Relaxed structures from a DFT study of P substituting for Ni at the coincidence interface of NiAl(110) with Ru(0001)

They can include metastable forms and reference structures, such as a clean host or a free molecule. Learned potentials proposed many of the starting structures, and made any amorphous part.

A periodic cell (Al56Ni55PRu60), relaxed in r2SCAN with the first 31 atoms held:
172
Lattice="0 8.0993 0 -11.4542 -4.0497 0 -1.27 0 22.9982" pbc="T T T"
Ru -9.828 -2.694 18.972
Ru -12.131 -1.323 18.952
Ru -7.493 -1.332 18.971
Ru -9.79 0.001 18.965
Ru -5.289 0.001 19.039
Ru -12.131 1.324 18.952
Ru -7.493 1.334 18.971
Ru -2.93 1.272 18.964
Ru -9.828 2.695 18.972
Ru -5.188 2.766 18.962
Ru -12.036 4.05 19.011
Ru -7.566 4.05 18.987
Ru -5.188 5.334 18.962
Ru -2.93 6.829 18.964
Ru -2.924 4.05 19.089
Al -11.429 -2.161 21.174
Al -8.602 -2.043 21.175
Ni -7.287 0.001 21.225
Ni -4.118 0.001 21.246
Ni -1.669 0.001 21.24
Al -5.777 1.871 21.181
Al -8.602 2.044 21.175
Al -11.429 2.162 21.174
Al -2.874 2.252 21.186
Ni -9.928 4.05 21.223
Ni -4.55 4.05 21.21
Ni -1.196 4.05 21.193
Al -2.874 5.849 21.186
Al -5.777 6.229 21.181
Ni -10.062 0.001 21.402
Ni -7.091 4.05 21.38
Ni -8.799 -2.046 0.233
Ni -5.922 -2.003 0.232
Al -4.478 0.001 0.211
Ni -8.798 2.049 0.234
Ni -5.922 2.006 0.234
Ni -3.064 2.036 0.205
Ni -0.206 2.036 0.204
Al -10.25 4.05 0.199
Al -1.639 4.05 0.218
Ni -3.062 6.067 0.206
Ni -0.208 6.067 0.204
Al -10.239 0.002 0.297
Al -7.36 0.001 0.276
Al -1.639 0.002 0.299
Al -7.347 4.052 0.26
Al -4.485 4.052 0.315
Ni -5.946 0.001 2.25
Al -10.256 -2.027 2.262
Al -7.387 -2.025 2.271
Ni -8.82 0.002 2.281
Ni -3.107 0.002 2.266
Ni -0.219 0.002 2.267
Al -10.256 2.031 2.261
Al -7.387 2.028 2.272
Al -4.525 2.025 2.269
Al -1.664 2.028 2.258
Ni -8.824 4.052 2.251
Ni -5.96 4.051 2.297
Ni -3.087 4.051 2.288
Ni -0.245 4.052 2.275
Al -4.525 6.077 2.268
Al -1.664 6.074 2.258
Ni -8.843 -2.02 4.295
Ni -5.988 -2.021 4.307
Al -10.284 0.001 4.287
Al -7.411 0.001 4.289
Al -4.559 0.001 4.285
Al -1.69 0.001 4.271
Ni -8.843 2.021 4.295
Ni -5.989 2.022 4.309
Ni -3.128 2.028 4.289
Ni -0.256 2.024 4.288
Al -10.267 4.05 4.289
Al -7.416 4.05 4.311
Al -4.563 4.05 4.316
Al -1.697 4.05 4.297
Ni -3.128 6.074 4.289
Ni -0.256 6.077 4.288
Al -10.305 -2.03 6.317
Al -7.448 -2.023 6.336
Ni -11.745 0 6.299
Ni -8.881 0 6.3
Ni -6.011 0 6.321
Ni -3.141 -0.001 6.277
Al -10.305 2.029 6.317
Al -7.448 2.023 6.337
Al -4.581 2.027 6.323
Al -1.724 2.031 6.306
Ni -11.741 4.049 6.285
Ni -8.867 4.05 6.332
Ni -3.159 4.049 6.338
Al -4.581 6.073 6.322
Al -1.723 6.067 6.306
Ni -6.024 4.049 6.391
Ni -11.787 -2.026 8.336
Al -10.354 -0.001 8.276
Al -7.499 0 8.323
Al -4.54 0 8.306
Al -1.73 -0.001 8.269
Ni -11.785 2.025 8.337
Al -10.371 4.051 8.311
Al -1.729 4.05 8.341
Ni -8.901 -2.03 8.38
Ni -6.027 -1.956 8.364
Ni -8.901 2.031 8.38
Ni -6.027 1.954 8.364
Ni -3.183 2.063 8.36
Al -7.443 4.05 8.402
Al -4.629 4.049 8.389
Ni -3.185 6.036 8.359
Ni -3.061 0 10.23
Ni -11.721 0.002 10.329
Ni -5.797 0 10.331
Ni -9.039 4.05 10.311
Al -10.433 -2.168 10.374
Al -7.539 -1.632 10.421
Ni -9.303 0.002 10.383
Al -7.539 1.634 10.423
Al -4.623 2.057 10.424
Al -1.797 2.136 10.395
Al -10.433 2.171 10.375
Ni -3.179 4.05 10.354
Ni -11.963 4.052 10.364
Al -4.623 6.042 10.423
Al -1.799 5.966 10.393
P -7 4.05 10.911
Ru -10.496 -1.27 12.638
Ru -5.892 -1.323 12.627
Ru -8.156 0.002 12.614
Ru -3.659 0.006 12.6
Ru -10.496 1.275 12.639
Ru -5.893 1.329 12.629
Ru -1.288 1.303 12.647
Ru -8.211 2.726 12.568
Ru -3.574 2.707 12.624
Ru -10.492 4.053 12.567
Ru -1.372 4.054 12.579
Ru -8.211 5.379 12.567
Ru -3.574 5.397 12.626
Ru -1.287 6.8 12.644
Ru -5.8 4.052 12.727
Ru -9.76 -2.7 14.718
Ru -7.465 -1.362 14.728
Ru -12.053 -1.343 14.714
Ru -5.186 0.002 14.744
Ru -12.052 1.347 14.714
Ru -2.878 1.337 14.719
Ru -7.466 1.366 14.731
Ru -9.76 2.705 14.719
Ru -7.46 4.051 14.738
Ru -2.879 6.768 14.717
Ru -9.726 0.001 14.765
Ru -5.153 2.685 14.771
Ru -12.03 4.05 14.788
Ru -2.895 4.051 14.775
Ru -5.154 5.42 14.773
Ru -3.685 0.001 16.84
Ru -10.512 4.051 16.848
Ru -1.372 4.052 16.817
Ru -10.537 -1.342 16.872
Ru -5.948 -1.35 16.874
Ru -8.23 0 16.876
Ru -10.537 1.343 16.873
Ru -1.365 1.344 16.881
Ru -5.946 1.351 16.874
Ru -8.248 2.703 16.867
Ru -3.641 2.695 16.884
Ru -5.971 4.05 16.889
Ru -8.247 5.398 16.868
Ru -3.64 5.406 16.884
Ru -1.366 6.757 16.88

A periodic cell (Al56Ni55PRu60), relaxed in r2SCAN with the first 31 atoms held:
172
Lattice="0 8.0993 0 -11.4542 -4.0497 0 -1.27 0 22.9982" pbc="T T T"
Ru -9.828 -2.694 18.972
Ru -12.131 -1.323 18.952
Ru -7.493 -1.332 18.971
Ru -9.79 0.001 18.965
Ru -5.289 0.001 19.039
Ru -12.131 1.324 18.952
Ru -7.493 1.334 18.971
Ru -2.93 1.272 18.964
Ru -9.828 2.695 18.972
Ru -5.188 2.766 18.962
Ru -12.036 4.05 19.011
Ru -7.566 4.05 18.987
Ru -5.188 5.334 18.962
Ru -2.93 6.829 18.964
Ru -2.924 4.05 19.089
Al -11.429 -2.161 21.174
Al -8.602 -2.043 21.175
Ni -7.287 0.001 21.225
Ni -4.118 0.001 21.246
Ni -1.669 0.001 21.24
Al -5.777 1.871 21.181
Al -8.602 2.044 21.175
Al -11.429 2.162 21.174
Al -2.874 2.252 21.186
Ni -9.928 4.05 21.223
Ni -4.55 4.05 21.21
Ni -1.196 4.05 21.193
Al -2.874 5.849 21.186
Al -5.777 6.229 21.181
Ni -10.062 0.001 21.402
Ni -7.091 4.05 21.38
Ni -8.771 -2.061 0.232
Ni -5.89 -2.019 0.233
Al -4.447 -0.011 0.212
Ni -8.771 2.036 0.232
Ni -5.891 1.994 0.236
Ni -3.027 2.022 0.206
Ni -0.181 2.025 0.199
Al -10.226 4.038 0.2
Al -1.602 4.038 0.218
Ni -3.033 6.053 0.202
Ni -0.176 6.052 0.193
Al -10.21 -0.016 0.3
Al -7.329 -0.015 0.273
Al -1.608 -0.016 0.301
Al -7.319 4.036 0.256
Al -4.453 4.033 0.309
Ni -8.768 4.023 2.235
Al -10.208 -2.061 2.265
Al -7.329 -2.057 2.266
Ni -8.758 -0.036 2.278
Ni -5.888 -0.03 2.259
Ni -3.048 -0.03 2.271
Al -10.197 1.997 2.255
Al -7.331 1.994 2.268
Al -4.463 1.99 2.265
Al -1.599 1.993 2.266
Ni -5.9 4.016 2.284
Ni -3.025 4.013 2.276
Ni -0.185 4.024 2.284
Al -4.461 6.046 2.263
Al -1.608 6.041 2.251
Ni -0.168 8.059 2.276
Ni -11.624 -2.076 4.334
Ni -8.756 -2.072 4.282
Al -10.184 -0.05 4.276
Al -1.614 -0.053 4.271
Al -7.322 -0.049 4.301
Al -4.477 -0.047 4.3
Ni -11.625 1.971 4.287
Ni -8.755 1.973 4.288
Ni -5.901 1.981 4.3
Ni -3.045 1.974 4.293
Al -10.181 4.001 4.268
Al -7.343 4.001 4.292
Al -4.461 3.998 4.298
Al -1.614 4.001 4.279
Ni -5.895 6.019 4.29
Ni -3.048 6.024 4.289
Ni -11.628 -0.006 6.244
Ni -11.619 3.922 6.241
Al -10.212 -2.091 6.339
Al -7.317 -2.082 6.308
Ni -8.784 -0.09 6.322
Ni -3.025 -0.048 6.304
Al -10.18 1.964 6.307
Al -7.348 1.963 6.318
Al -4.455 1.96 6.343
Al -1.586 1.961 6.318
Ni -8.806 4.013 6.327
Ni -5.896 3.976 6.297
Ni -2.997 3.968 6.329
Al -4.466 6.018 6.319
Al -1.621 6.001 6.303
Ni -5.894 -0.049 6.352
Al -1.642 -0.202 8.252
Al -10.205 -0.078 8.274
Al -7.33 3.984 8.285
Al -4.476 3.958 8.295
Ni -8.675 -2.102 8.364
Al -7.348 -0.05 8.356
Al -4.452 -0.029 8.382
Ni -11.589 1.943 8.366
Ni -5.933 1.947 8.355
Ni -8.777 1.983 8.371
Ni -2.925 1.965 8.425
Al -10.187 3.998 8.354
Al -1.638 4.072 8.37
Ni -5.894 6.044 8.352
Ni -3.119 5.987 8.393
P -11.838 -2.13 8.727
Ni -5.926 3.991 10.178
Ni -11.859 -3.912 10.312
Ni -8.898 -0.049 10.25
Ni -2.879 -0.021 10.302
Al -7.277 -2.003 10.43
Ni -11.412 -0.051 10.372
Ni -5.953 -0.013 10.371
Al -7.349 1.915 10.428
Al -4.539 1.921 10.419
Al -10.197 2.202 10.412
Ni -8.596 4.013 10.356
Ni -3.312 4.088 10.394
Al -1.623 5.863 10.407
Al -4.529 6.163 10.442
Al -10.023 -2.225 10.497
Al -1.841 2.306 10.625
Ru -10.498 4.052 12.522
Ru -1.407 4.077 12.544
Ru -5.948 -1.335 12.635
Ru -8.185 0.017 12.601
Ru -3.719 0.019 12.614
Ru -10.567 1.285 12.641
Ru -5.948 1.363 12.632
Ru -8.272 2.746 12.634
Ru -3.645 2.723 12.649
Ru -5.951 4.075 12.634
Ru -8.271 5.377 12.639
Ru -1.365 6.829 12.632
Ru -10.574 -1.262 12.651
Ru -1.346 1.286 12.701
Ru -3.633 5.405 12.655
Ru -9.801 -2.691 14.736
Ru -12.091 -1.338 14.736
Ru -7.505 -1.345 14.741
Ru -9.763 0.009 14.73
Ru -2.925 1.349 14.734
Ru -12.091 1.362 14.725
Ru -7.5 1.359 14.745
Ru -9.8 2.697 14.734
Ru -5.207 2.72 14.735
Ru -7.5 4.057 14.719
Ru -5.205 5.401 14.738
Ru -2.918 6.77 14.722
Ru -5.227 0.01 14.753
Ru -12.059 4.048 14.795
Ru -2.926 4.058 14.777
Ru -3.705 0.004 16.84
Ru -10.53 4.052 16.846
Ru -1.394 4.058 16.821
Ru -5.964 -1.352 16.864
Ru -10.554 -1.336 16.875
Ru -8.254 0.003 16.878
Ru -10.556 1.342 16.876
Ru -1.386 1.345 16.888
Ru -5.962 1.361 16.864
Ru -8.265 2.705 16.865
Ru -3.669 2.702 16.881
Ru -5.992 4.053 16.886
Ru -8.265 5.4 16.866
Ru -3.668 5.409 16.879
Ru -1.386 6.759 16.884

A slab (Al56Ni55PRu60), relaxed in r2SCAN with the first 31 atoms held:
172
Lattice="0 8.0993 0 -11.4542 -4.0497 0 0 0 33.82" pbc="T T F"
Ru -9.828 -2.691 12.832
Ru -7.493 -1.33 12.831
Ru -9.79 0.003 12.825
Ru -7.493 1.337 12.831
Ru -2.93 1.274 12.824
Ru -9.828 2.698 12.832
Ru -0.677 2.729 12.812
Ru -5.188 2.769 12.822
Ru -7.566 4.053 12.847
Ru -5.188 5.337 12.822
Ru -0.677 5.376 12.812
Ru -2.93 6.832 12.824
Ru -5.289 0.003 12.898
Ru -0.582 0.003 12.871
Ru -2.924 4.053 12.949
Al -11.429 -2.158 15.034
Al -8.602 -2.04 15.035
Al -5.777 -1.868 15.041
Al -5.777 1.874 15.041
Al -8.602 2.047 15.035
Al -11.429 2.165 15.034
Al -2.874 2.255 15.046
Al -2.874 5.851 15.046
Ni -7.287 0.003 15.085
Ni -4.118 0.003 15.106
Ni -1.669 0.003 15.1
Ni -9.928 4.053 15.083
Ni -4.55 4.053 15.07
Ni -1.196 4.053 15.053
Ni -7.091 4.053 15.24
Ni -10.062 0.003 15.262
P -0.627 0.002 4.853
Ru -1.432 1.436 6.448
Ru -10.43 4.054 6.435
Ru -1.434 6.672 6.448
Ru -8.247 -2.698 6.513
Ru -5.95 -1.353 6.514
Ru -10.529 -1.312 6.519
Ru -8.237 0.008 6.514
Ru -3.718 0.007 6.524
Ru -10.528 1.319 6.519
Ru -5.95 1.36 6.513
Ru -8.249 2.706 6.513
Ru -3.675 2.7 6.515
Ru -5.978 4.056 6.521
Ru -1.39 4.055 6.506
Ru -3.676 5.406 6.514
Ru -9.802 -2.691 8.58
Ru -7.503 -1.342 8.596
Ru -9.787 0.004 8.567
Ru -5.223 0.003 8.579
Ru -0.629 0.003 8.599
Ru -7.502 1.351 8.597
Ru -2.919 1.353 8.584
Ru -9.801 2.699 8.582
Ru -5.216 2.707 8.591
Ru -0.63 2.698 8.578
Ru -7.507 4.053 8.58
Ru -2.927 4.053 8.596
Ru -5.217 5.399 8.593
Ru -0.631 5.409 8.579
Ru -2.92 6.754 8.583
Ru -8.271 -2.699 10.73
Ru -5.967 -1.349 10.732
Ru -8.266 0.003 10.739
Ru -3.71 0.003 10.714
Ru -1.388 1.343 10.743
Ru -5.966 1.356 10.731
Ru -8.27 2.706 10.731
Ru -3.673 2.701 10.739
Ru -10.547 4.053 10.699
Ru -5.993 4.053 10.741
Ru -1.4 4.053 10.675
Ru -3.672 5.404 10.739
Ru -1.388 6.762 10.744
Ru -10.56 -1.338 10.755
Ru -10.56 1.344 10.755
Ni -10.043 -2.048 17.093
Ni -7.159 -2.005 17.097
Al -8.6 -0.001 17.136
Al -5.713 0 17.075
Al -0.04 0 17.061
Ni -10.043 2.047 17.094
Ni -7.16 2.004 17.097
Ni -4.298 2.034 17.065
Ni -1.45 2.035 17.061
Al -8.592 4.05 17.119
Al -2.873 4.05 17.073
Ni -4.299 6.065 17.065
Ni -1.448 6.064 17.061
Al -2.878 -0.001 17.162
Al -5.721 4.048 17.17
Al -0.027 4.049 17.155
Al -8.603 -2.03 19.127
Ni -10.043 -0.004 19.135
Ni -7.154 -0.005 19.114
Ni -4.304 -0.005 19.143
Ni -1.439 -0.005 19.14
Al -8.604 2.021 19.128
Al -5.727 2.017 19.127
Al -2.87 2.02 19.123
Al -0.021 2.016 19.124
Ni -10.05 4.045 19.109
Ni -7.171 4.045 19.142
Ni -4.284 4.045 19.134
Ni -1.457 4.045 19.13
Al -5.727 6.073 19.127
Al -2.871 6.07 19.123
Al -0.021 6.075 19.124
Ni -10.04 -2.032 21.149
Ni -7.17 -2.036 21.149
Al -8.6 -0.008 21.144
Ni -7.169 2.02 21.15
Al -5.731 4.042 21.149
Al -5.733 -0.008 21.159
Al -2.863 -0.008 21.172
Ni -10.041 2.016 21.151
Ni -4.297 2.014 21.157
Ni -1.442 2.021 21.166
Al -8.615 4.042 21.153
Al -2.872 4.042 21.159
Al -0.014 4.042 21.152
Ni -4.297 6.07 21.157
Ni -1.442 6.063 21.165
Al -0.017 8.092 21.17
Al -8.603 -2.038 23.16
Ni -10.034 -0.01 23.179
Ni -7.178 -0.011 23.176
Ni -4.286 -0.01 23.211
Al -8.603 2.018 23.16
Al -5.737 2.011 23.163
Al -2.872 2.012 23.183
Al -0.01 2.013 23.181
Ni -10.053 4.039 23.21
Ni -7.163 4.04 23.177
Ni -4.303 4.04 23.18
Ni -1.441 4.039 23.189
Al -5.737 6.067 23.163
Al -2.872 6.066 23.183
Al -0.01 6.066 23.181
Ni -1.439 -0.01 23.255
Ni -10.022 -2.054 25.172
Ni -7.17 -2.038 25.174
Al -11.45 -0.013 25.207
Al -8.607 -0.013 25.189
Al -5.757 -0.012 25.181
Ni -10.022 2.029 25.172
Ni -7.17 2.013 25.176
Ni -4.317 1.994 25.172
Ni -1.441 2.034 25.189
Al -8.582 4.037 25.181
Al -5.731 4.038 25.189
Al -2.887 4.038 25.209
Ni -1.441 6.04 25.188
Ni -4.316 6.08 25.173
Al -2.837 -0.012 25.315
Al -0.045 -0.012 25.316
Ni -9.982 -0.014 27.115
Ni -7.182 -0.014 27.108
Ni -4.406 -0.013 27.104
Ni -9.931 4.035 27.105
Ni -7.157 4.036 27.109
Ni -4.358 4.037 27.115
Ni -1.44 4.036 27.136
Al -11.421 1.998 27.249
Al -2.917 2.027 27.248
Al -2.916 6.047 27.25
Al -11.42 -2.024 27.25
Al -8.584 -2.038 27.319
Al -8.584 2.011 27.318
Al -5.754 2.012 27.318
Al -5.754 6.061 27.319

A slab (Al56Ni55PRu60), relaxed in r2SCAN with the first 31 atoms held:
172
Lattice="0 8.0993 0 -11.4542 -4.0497 0 0 0 33.82" pbc="T T F"
Ru -9.828 -2.691 12.832
Ru -7.493 -1.33 12.831
Ru -9.79 0.003 12.825
Ru -7.493 1.337 12.831
Ru -2.93 1.274 12.824
Ru -9.828 2.698 12.832
Ru -0.677 2.729 12.812
Ru -5.188 2.769 12.822
Ru -7.566 4.053 12.847
Ru -5.188 5.337 12.822
Ru -0.677 5.376 12.812
Ru -2.93 6.832 12.824
Ru -5.289 0.003 12.898
Ru -0.582 0.003 12.871
Ru -2.924 4.053 12.949
Al -11.429 -2.158 15.034
Al -8.602 -2.04 15.035
Al -5.777 -1.868 15.041
Al -5.777 1.874 15.041
Al -8.602 2.047 15.035
Al -11.429 2.165 15.034
Al -2.874 2.255 15.046
Al -2.874 5.851 15.046
Ni -7.287 0.003 15.085
Ni -4.118 0.003 15.106
Ni -1.669 0.003 15.1
Ni -9.928 4.053 15.083
Ni -4.55 4.053 15.07
Ni -1.196 4.053 15.053
Ni -7.091 4.053 15.24
Ni -10.062 0.003 15.262
Ru -8.252 -2.699 6.513
Ru -5.961 -1.35 6.513
Ru -10.545 -1.343 6.512
Ru -8.248 0.006 6.511
Ru -3.679 0.006 6.515
Ru -10.544 1.35 6.513
Ru -5.961 1.357 6.515
Ru -1.383 1.356 6.515
Ru -8.252 2.706 6.512
Ru -3.672 2.697 6.515
Ru -10.537 4.055 6.505
Ru -5.963 4.056 6.519
Ru -1.384 4.055 6.509
Ru -3.672 5.409 6.515
Ru -1.382 6.751 6.515
Ru -9.795 -2.693 8.586
Ru -7.506 -1.347 8.592
Ru -9.792 0.003 8.574
Ru -5.219 0.003 8.579
Ru -0.631 0.003 8.587
Ru -7.506 1.353 8.593
Ru -2.922 1.353 8.586
Ru -9.795 2.699 8.586
Ru -5.213 2.706 8.591
Ru -0.631 2.7 8.581
Ru -7.505 4.052 8.574
Ru -2.928 4.053 8.588
Ru -5.214 5.4 8.594
Ru -0.631 5.406 8.581
Ru -2.923 6.752 8.584
Ru -8.268 -2.701 10.733
Ru -10.56 -1.337 10.742
Ru -5.967 -1.349 10.73
Ru -8.264 0.003 10.733
Ru -3.708 0.003 10.7
Ru -10.56 1.343 10.741
Ru -1.39 1.345 10.745
Ru -5.967 1.355 10.729
Ru -8.268 2.707 10.734
Ru -3.672 2.702 10.743
Ru -10.546 4.053 10.699
Ru -5.995 4.053 10.741
Ru -1.402 4.053 10.68
Ru -3.672 5.404 10.742
Ru -1.39 6.76 10.745
Ni -10.042 -2.046 17.094
Ni -7.159 -2.002 17.096
Al -8.598 0.002 17.137
Al -5.713 0.003 17.077
Al -0.041 0.003 17.061
Ni -7.159 2.008 17.096
Ni -4.3 2.038 17.066
Ni -1.45 2.04 17.063
Ni -10.041 2.052 17.094
Al -8.592 4.053 17.119
Al -2.873 4.052 17.07
Ni -4.299 6.066 17.066
Ni -1.449 6.066 17.063
Al -2.879 0.003 17.162
Al -5.723 4.053 17.168
Al -0.024 4.053 17.154
Al -8.601 -2.022 19.127
Al -5.727 -2.018 19.127
Ni -10.04 0.003 19.136
Ni -7.149 0.002 19.12
Ni -4.305 0.003 19.149
Ni -1.442 0.003 19.138
Al -8.601 2.027 19.128
Al -5.727 2.024 19.127
Al -2.872 2.026 19.125
Al -0.022 2.022 19.124
Ni -10.05 4.052 19.107
Ni -7.169 4.053 19.138
Ni -4.285 4.052 19.126
Ni -1.458 4.053 19.122
Al -2.872 6.078 19.125
Al -0.021 6.082 19.124
Ni -10.037 -2.024 21.145
Al -8.592 0.002 21.147
Ni -10.037 2.028 21.145
Al -8.613 4.052 21.146
Al -5.732 4.052 21.143
Al -2.875 4.052 21.148
Al -0.01 4.051 21.145
Ni -7.163 -2.024 21.152
Al -5.727 0.002 21.174
Al -2.867 0.002 21.181
Al -0.024 0.002 21.169
Ni -7.162 2.028 21.152
Ni -4.301 2.029 21.158
Ni -1.446 2.037 21.165
Ni -4.301 6.076 21.16
Ni -1.446 6.066 21.164
Al -8.604 -2.024 23.16
Al -5.733 -2.016 23.177
Ni -10.025 0.002 23.174
Ni -7.172 0.001 23.199
Al -8.603 2.028 23.161
Al -5.733 2.019 23.177
Al -2.88 2.024 23.18
Al -0.006 2.023 23.166
Ni -10.049 4.052 23.192
Ni -7.163 4.052 23.159
Ni -4.308 4.051 23.165
Ni -1.443 4.051 23.174
Al -2.879 6.079 23.18
Al -0.006 6.081 23.165
Ni -4.28 0.001 23.251
Ni -1.455 0.003 23.279
Ni -10.038 -2.047 25.177
Ni -7.182 -2.02 25.175
Al -11.434 0.002 25.176
Al -8.613 0.002 25.203
Al -5.739 0.002 25.218
Ni -7.182 2.023 25.175
Ni -4.294 2.02 25.203
Ni -10.038 2.051 25.177
Ni -1.435 2.071 25.155
Al -8.58 4.051 25.158
Al -5.749 4.052 25.168
Al -2.883 4.052 25.186
Ni -1.434 6.033 25.154
Ni -4.293 6.082 25.203
Al -0.04 0.002 25.284
Al -2.833 0.002 25.371
Ni -10.013 0.002 27.126
Ni -7.179 0.002 27.122
Ni -9.921 4.051 27.08
Ni -7.181 4.052 27.098
Ni -4.377 4.052 27.085
Ni -1.384 4.051 27.086
Ni -4.422 0.002 27.246
Al -8.6 -2.017 27.32
Al -5.778 -2.042 27.308
Al -8.6 2.021 27.32
Al -5.778 2.046 27.309
Al -0.002 2.002 27.253
Al -2.886 2.134 27.28
Al -2.888 5.969 27.281
Al -0.003 6.102 27.252
P -2.405 0.002 28.239
